Relaxed structures from a DFT study of the Σ83 (735)[11-2] symmetric tilt grain boundary in fcc Rh

They can include metastable forms and reference structures, such as a clean host or a free molecule. Learned potentials proposed many of the starting structures, and made any amorphous part.

One form of the boundary (Rh58), relaxed in r2SCAN:
{"group": "P2_1", "cell": {"a": 4.655, "b": 24.757, "c": 7.11, "beta": 96.26}, "sites": [["Rh", "2a", 0.012, 0.5481, 0.5664], ["Rh", "2a", 0.0243, 0.256, 0.6369], ["Rh", "2a", 0.0443, 0.7925, 0.7252], ["Rh", "2a", 0.0472, 0.0806, 0.7936], ["Rh", "2a", 0.0767, 0.5133, 0.9295], ["Rh", "2a", 0.0925, 0.8292, 0.0817], ["Rh", "2a", 0.1062, 0.1142, 0.1544], ["Rh", "2a", 0.1358, 0.4799, 0.2908], ["Rh", "2a", 0.153, 0.8617, 0.4457], ["Rh", "2a", 0.1709, 0.1515, 0.5154], ["Rh", "2a", 0.1917, 0.4479, 0.6513], ["Rh", "2a", 0.2113, 0.1797, 0.8805], ["Rh", "2a", 0.2144, 0.8956, 0.8073], ["Rh", "2a", 0.219, 0.7012, 0.9104], ["Rh", "2a", 0.2554, 0.4127, 0.0141], ["Rh", "2a", 0.2771, 0.9302, 0.1684], ["Rh", "2a", 0.2943, 0.664, 0.3146], ["Rh", "2a", 0.2966, 0.2125, 0.2328], ["Rh", "2a", 0.3143, 0.3796, 0.3746], ["Rh", "2a", 0.336, 0.9631, 0.529], ["Rh", "2a", 0.3648, 0.6319, 0.6625], ["Rh", "2a", 0.3672, 0.3477, 0.7341], ["Rh", "2a", 0.3939, 0.9969, 0.8893], ["Rh", "2a", 0.4213, 0.5987, 0.0265], ["Rh", "2a", 0.4317, 0.3109, 0.0961], ["Rh", "2a", 0.447, 0.7534, 0.1876], ["Rh", "2a", 0.4543, 0.0307, 0.2502], ["Rh", "2a", 0.4844, 0.5644, 0.3885], ["Rh", "2a", 0.4994, 0.7802, 0.535]]}

One form of the boundary (Rh114), relaxed in r2SCAN:
114
Lattice="9.3096 0 0 -0.7758 7.0679 0 0 0 24.348" pbc="T T T"
Rh 1.136 4.956 0.024
Rh 3.485 3.686 0.44
Rh 8.144 3.681 0.424
Rh 5.829 2.413 0.797
Rh 1.149 2.413 0.863
Rh 3.476 1.134 1.246
Rh 8.141 1.125 1.271
Rh 0.359 6.909 1.689
Rh 5.042 6.923 1.678
Rh 2.687 5.641 2.093
Rh 7.362 5.652 2.095
Rh 5.045 4.37 2.48
Rh 0.356 4.366 2.567
Rh 2.685 3.093 2.932
Rh 7.381 3.089 2.938
Rh 5.076 1.831 3.254
Rh 0.388 1.79 3.384
Rh 2.67 0.513 3.725
Rh 7.362 0.541 3.862
Rh 4.25 6.345 4.142
Rh -0.429 6.389 4.215
Rh 1.973 5.042 4.59
Rh 6.639 5.041 4.576
Rh 4.227 3.751 4.971
Rh 8.845 3.546 5.101
Rh 1.935 2.54 5.448
Rh 6.551 2.522 5.442
Rh 4.258 1.282 5.551
Rh 0.322 5.461 6.489
Rh 5.07 5.508 6.517
Rh 7.369 6.736 6.542
Rh 2.627 6.403 6.759
Rh 1.174 0.882 7.17
Rh 5.955 0.892 7.333
Rh 8.198 2.269 7.44
Rh 3.457 2.286 7.673
Rh 1.157 3.474 7.943
Rh 5.851 3.483 7.983
Rh 8.134 4.743 8.429
Rh 3.537 4.737 8.468
Rh 1.17 6.035 8.875
Rh 5.858 6.028 8.905
Rh 8.913 0.258 9.209
Rh 4.27 0.24 9.262
Rh 1.937 1.503 9.683
Rh 6.617 1.529 9.733
Rh 4.288 2.792 10.111
Rh 8.925 2.803 10.064
Rh 1.934 4.056 10.489
Rh 6.618 4.068 10.546
Rh -0.375 5.356 10.937
Rh 4.289 5.354 10.952
Rh 1.95 6.621 11.359
Rh 6.628 6.627 11.377
Rh 0.396 0.841 11.751
Rh 5.054 0.832 11.789
Rh 2.72 2.106 12.168
Rh 7.398 2.112 12.198
Rh 0.39 3.387 12.598
Rh 5.048 3.382 12.614
Rh 2.704 4.655 12.971
Rh 7.385 4.655 13.037
Rh 0.392 5.942 13.445
Rh 5.058 5.934 13.42
Rh 3.492 0.144 13.852
Rh 8.175 0.159 13.863
Rh 1.172 1.416 14.269
Rh 5.847 1.427 14.267
Rh 3.489 2.698 14.654
Rh 8.178 2.702 14.741
Rh 1.153 3.978 15.112
Rh 5.849 3.975 15.106
Rh 3.458 5.237 15.428
Rh 8.146 5.278 15.558
Rh 5.864 6.555 15.899
Rh 1.172 6.527 16.036
Rh 4.284 0.723 16.316
Rh 8.963 0.679 16.389
Rh 1.894 2.027 16.75
Rh 6.561 2.026 16.764
Rh 4.307 3.317 17.145
Rh -0.311 3.522 17.275
Rh 1.982 4.546 17.616
Rh 6.599 4.528 17.622
Rh 4.276 5.785 17.725
Rh 1.165 0.332 18.716
Rh 3.464 1.56 18.691
Rh 8.212 1.607 18.663
Rh 5.907 0.665 18.933
Rh 7.36 6.186 19.344
Rh 2.579 6.176 19.507
Rh 0.336 4.799 19.614
Rh 5.076 4.782 19.847
Rh 7.377 3.594 20.117
Rh 2.683 3.584 20.157
Rh 0.4 2.325 20.603
Rh 4.996 2.331 20.642
Rh 7.364 1.033 21.049
Rh 2.676 1.04 21.079
Rh -0.38 6.81 21.383
Rh 4.263 6.828 21.436
Rh 1.917 5.539 21.907
Rh 6.597 5.565 21.857
Rh -0.391 4.265 22.238
Rh 4.245 4.276 22.285
Rh 1.916 3 22.72
Rh 6.6 3.012 22.663
Rh 4.245 1.714 23.126
Rh 8.909 1.712 23.111
Rh 6.584 0.447 23.533
Rh 1.905 0.441 23.551
Rh 8.138 6.227 23.925
Rh 3.48 6.236 23.964
Rh 5.814 4.962 24.342

One form of the boundary (Rh114), relaxed in r2SCAN:
114
Lattice="5.4306 -7.0679 0 3.879 7.0679 0 0 0 24.3547" pbc="T T T"
Rh 4.246 -2.112 0.064
Rh 3.463 4.955 0.078
Rh 6.585 -3.384 0.497
Rh 5.805 3.677 0.488
Rh 4.268 -4.646 0.886
Rh 3.474 2.398 0.897
Rh 1.148 1.128 1.34
Rh 5.802 1.127 1.303
Rh 3.454 -0.154 1.74
Rh 8.139 -0.158 1.751
Rh 5.791 -1.429 2.147
Rh 1.141 -1.417 2.163
Rh 3.467 -2.695 2.563
Rh 2.696 4.35 2.592
Rh 5.817 -3.982 3.008
Rh 5.008 3.089 2.986
Rh 7.392 1.803 3.326
Rh 2.707 1.811 3.437
Rh 4.984 0.509 3.789
Rh 0.377 0.541 3.927
Rh 7.336 -0.748 4.215
Rh 2.675 -0.667 4.274
Rh 4.305 5.043 4.633
Rh 5.059 -2.029 4.656
Rh 2.657 -3.345 5.033
Rh 7.3 -3.464 5.147
Rh 5.007 -4.546 5.503
Rh 4.246 2.543 5.511
Rh 6.58 1.272 5.62
Rh 3.434 -1.588 6.575
Rh 8.166 -1.576 6.571
Rh 1.164 -0.336 6.603
Rh 5.736 -0.677 6.823
Rh 3.509 0.889 7.254
Rh 8.292 0.889 7.382
Rh 6.651 -4.795 7.513
Rh 5.784 2.297 7.729
Rh 4.294 -3.59 8.034
Rh 3.5 3.483 8.024
Rh 1.937 -2.301 8.504
Rh 6.638 -2.348 8.531
Rh 4.29 -1.03 8.957
Rh 3.528 6.031 8.956
Rh 6.603 0.245 9.311
Rh 1.938 0.259 9.285
Rh 5.071 -5.535 9.785
Rh 4.274 1.507 9.757
Rh 1.956 2.794 10.151
Rh 6.619 2.807 10.159
Rh 5.064 -2.999 10.597
Rh 4.279 4.059 10.57
Rh 2.733 -1.709 11.005
Rh 7.4 -1.709 11.017
Rh 0.419 -0.444 11.437
Rh 5.071 -0.437 11.43
Rh 2.725 0.835 11.833
Rh 7.397 0.843 11.838
Rh 5.063 2.112 12.241
Rh 5.847 -4.955 12.255
Rh 3.505 -3.677 12.665
Rh 2.724 3.384 12.675
Rh 5.836 -2.398 13.075
Rh 5.041 4.646 13.063
Rh 3.508 -1.127 13.48
Rh 8.162 -1.128 13.517
Rh 1.171 0.158 13.929
Rh 5.856 0.154 13.917
Rh 3.518 1.429 14.325
Rh 8.169 1.417 14.341
Rh 5.842 2.695 14.741
Rh 6.614 -4.35 14.77
Rh 4.302 -3.089 15.163
Rh 3.493 3.982 15.186
Rh 1.918 -1.803 15.503
Rh 6.603 -1.811 15.615
Rh 4.326 -0.509 15.966
Rh 8.932 -0.541 16.104
Rh 1.974 0.748 16.393
Rh 6.635 0.667 16.451
Rh 5.005 -5.043 16.81
Rh 4.25 2.029 16.833
Rh 6.653 3.345 17.21
Rh 2.009 3.464 17.325
Rh 5.063 -2.543 17.689
Rh 4.302 4.546 17.681
Rh 2.729 -1.272 17.797
Rh 1.143 1.576 18.749
Rh 8.145 0.336 18.78
Rh 5.875 1.588 18.752
Rh 3.574 0.677 19
Rh 5.801 -0.889 19.431
Rh 1.018 -0.889 19.56
Rh 2.658 4.795 19.69
Rh 3.526 -2.297 19.907
Rh 5.81 -3.483 20.201
Rh 5.016 3.59 20.211
Rh 2.671 2.348 20.708
Rh 7.373 2.301 20.682
Rh 5.782 -6.031 21.134
Rh 5.019 1.03 21.135
Rh 7.372 -0.259 21.462
Rh 2.706 -0.245 21.489
Rh 5.036 -1.507 21.935
Rh 4.238 5.535 21.962
Rh 2.69 -2.807 22.336
Rh 7.354 -2.794 22.328
Rh 5.031 -4.059 22.748
Rh 4.245 2.999 22.774
Rh 1.91 1.709 23.194
Rh 6.576 1.709 23.183
Rh 4.239 0.437 23.607
Rh 8.89 0.444 23.615
Rh 1.913 -0.843 24.015
Rh 6.585 -0.835 24.01

One form of the boundary (Rh58), relaxed in r2SCAN:
{"group": "P2_1", "cell": {"a": 4.655, "b": 24.911, "c": 7.11, "beta": 96.26}, "sites": [["Rh", "2a", 0.0154, 0.8327, 0.6642], ["Rh", "2a", 0.0231, 0.5842, 0.6223], ["Rh", "2a", 0.0242, 0.1145, 0.7356], ["Rh", "2a", 0.0359, 0.2994, 0.6933], ["Rh", "2a", 0.0779, 0.8662, 0.0262], ["Rh", "2a", 0.0866, 0.5503, 0.9845], ["Rh", "2a", 0.0977, 0.1544, 0.1004], ["Rh", "2a", 0.1021, 0.264, 0.0617], ["Rh", "2a", 0.1434, 0.8999, 0.3888], ["Rh", "2a", 0.1523, 0.5157, 0.3494], ["Rh", "2a", 0.156, 0.2257, 0.4145], ["Rh", "2a", 0.1996, 0.9334, 0.7492], ["Rh", "2a", 0.2088, 0.4834, 0.7092], ["Rh", "2a", 0.2221, 0.2061, 0.784], ["Rh", "2a", 0.2609, 0.9656, 0.1116], ["Rh", "2a", 0.2688, 0.4508, 0.0697], ["Rh", "2a", 0.3009, 0.7062, 0.3739], ["Rh", "2a", 0.3223, 0.0007, 0.4725], ["Rh", "2a", 0.3305, 0.4154, 0.4315], ["Rh", "2a", 0.3635, 0.7553, 0.7653], ["Rh", "2a", 0.3735, 0.6616, 0.7161], ["Rh", "2a", 0.3811, 0.0334, 0.8337], ["Rh", "2a", 0.3879, 0.3832, 0.7907], ["Rh", "2a", 0.4235, 0.783, 0.1214], ["Rh", "2a", 0.4261, 0.6347, 0.0783], ["Rh", "2a", 0.4379, 0.0668, 0.1929], ["Rh", "2a", 0.4467, 0.351, 0.1511], ["Rh", "2a", 0.4913, 0.8143, 0.4833], ["Rh", "2a", 0.4971, 0.1018, 0.5572]]}

One form of the boundary (Rh58), relaxed in r2SCAN:
{"group": "P2_1", "cell": {"a": 4.655, "b": 24.911, "c": 7.11, "beta": 96.26}, "sites": [["Rh", "2a", 0.0155, 0.6516, 0.6642], ["Rh", "2a", 0.023, 0.9001, 0.6223], ["Rh", "2a", 0.0242, 0.3698, 0.7356], ["Rh", "2a", 0.0359, 0.1849, 0.6933], ["Rh", "2a", 0.078, 0.6181, 0.0262], ["Rh", "2a", 0.0865, 0.934, 0.9845], ["Rh", "2a", 0.0978, 0.3299, 0.1004], ["Rh", "2a", 0.1021, 0.2203, 0.0617], ["Rh", "2a", 0.1434, 0.5844, 0.3888], ["Rh", "2a", 0.1523, 0.9686, 0.3494], ["Rh", "2a", 0.156, 0.2586, 0.4145], ["Rh", "2a", 0.1996, 0.5509, 0.7492], ["Rh", "2a", 0.2088, 0.0009, 0.7092], ["Rh", "2a", 0.2221, 0.2782, 0.784], ["Rh", "2a", 0.2609, 0.5187, 0.1116], ["Rh", "2a", 0.2688, 0.0335, 0.0697], ["Rh", "2a", 0.3009, 0.7781, 0.3739], ["Rh", "2a", 0.3223, 0.4836, 0.4725], ["Rh", "2a", 0.3304, 0.0689, 0.4315], ["Rh", "2a", 0.3635, 0.729, 0.7653], ["Rh", "2a", 0.3734, 0.8227, 0.7161], ["Rh", "2a", 0.3812, 0.4509, 0.8337], ["Rh", "2a", 0.3879, 0.1011, 0.7907], ["Rh", "2a", 0.4236, 0.7013, 0.1214], ["Rh", "2a", 0.4261, 0.8496, 0.0783], ["Rh", "2a", 0.4379, 0.4175, 0.1929], ["Rh", "2a", 0.4466, 0.1333, 0.1511], ["Rh", "2a", 0.4913, 0.67, 0.4833], ["Rh", "2a", 0.4972, 0.3825, 0.5572]]}

The cleaved cell (Rh58, net moment 4.1 μB), relaxed in r2SCAN with forces of up to 0.12 eV/Å left:
58
Lattice="4.6548 0 0 -0.7758 7.0679 0 0 0 37.7573" pbc="T T F"
Rh 0.422 5.451 7.007
Rh 2.753 6.671 7.375
Rh 1.191 0.866 7.752
Rh 3.509 2.132 8.153
Rh 1.188 3.404 8.502
Rh 3.501 4.653 8.9
Rh 1.192 5.971 9.378
Rh 4.298 0.194 9.81
Rh 1.969 1.487 10.206
Rh 4.298 2.764 10.622
Rh 1.971 4.031 11.009
Rh -0.349 5.308 11.441
Rh 1.981 6.573 11.858
Rh 0.427 0.785 12.266
Rh 2.742 2.056 12.693
Rh 0.412 3.328 13.111
Rh 2.727 4.61 13.498
Rh 0.405 5.886 13.933
Rh 3.52 0.108 14.369
Rh 1.19 1.373 14.789
Rh 3.507 2.656 15.182
Rh 1.19 3.922 15.621
Rh 3.471 5.195 15.974
Rh 1.191 6.5 16.427
Rh 4.271 0.69 16.88
Rh 1.918 1.949 17.341
Rh -0.345 3.298 17.652
Rh 1.957 4.508 18.241
Rh -0.376 5.756 18.305
Rh 3.528 1.646 19.322
Rh 1.238 0.641 19.601
Rh 2.627 6.223 20.133
Rh 0.422 4.834 20.509
Rh 2.713 3.639 20.828
Rh 0.353 2.383 21.324
Rh 2.689 1.087 21.756
Rh -0.4 6.878 22.137
Rh 1.918 5.605 22.584
Rh -0.411 4.321 22.98
Rh 1.924 3.06 23.391
Rh 4.237 1.767 23.822
Rh 1.902 0.492 24.249
Rh 3.461 6.276 24.654
Rh 1.134 5.004 25.075
Rh 3.476 3.73 25.499
Rh 1.157 2.456 25.9
Rh 3.481 1.187 26.313
Rh 0.371 6.981 26.745
Rh 2.694 5.713 27.14
Rh 0.364 4.437 27.557
Rh 2.693 3.141 27.952
Rh 0.362 1.853 28.381
Rh 2.673 0.539 28.854
Rh -0.414 6.356 29.256
Rh 1.904 5.087 29.609
Rh -0.414 3.818 30.006
Rh 1.923 2.555 30.383
Rh 4.243 1.334 30.751
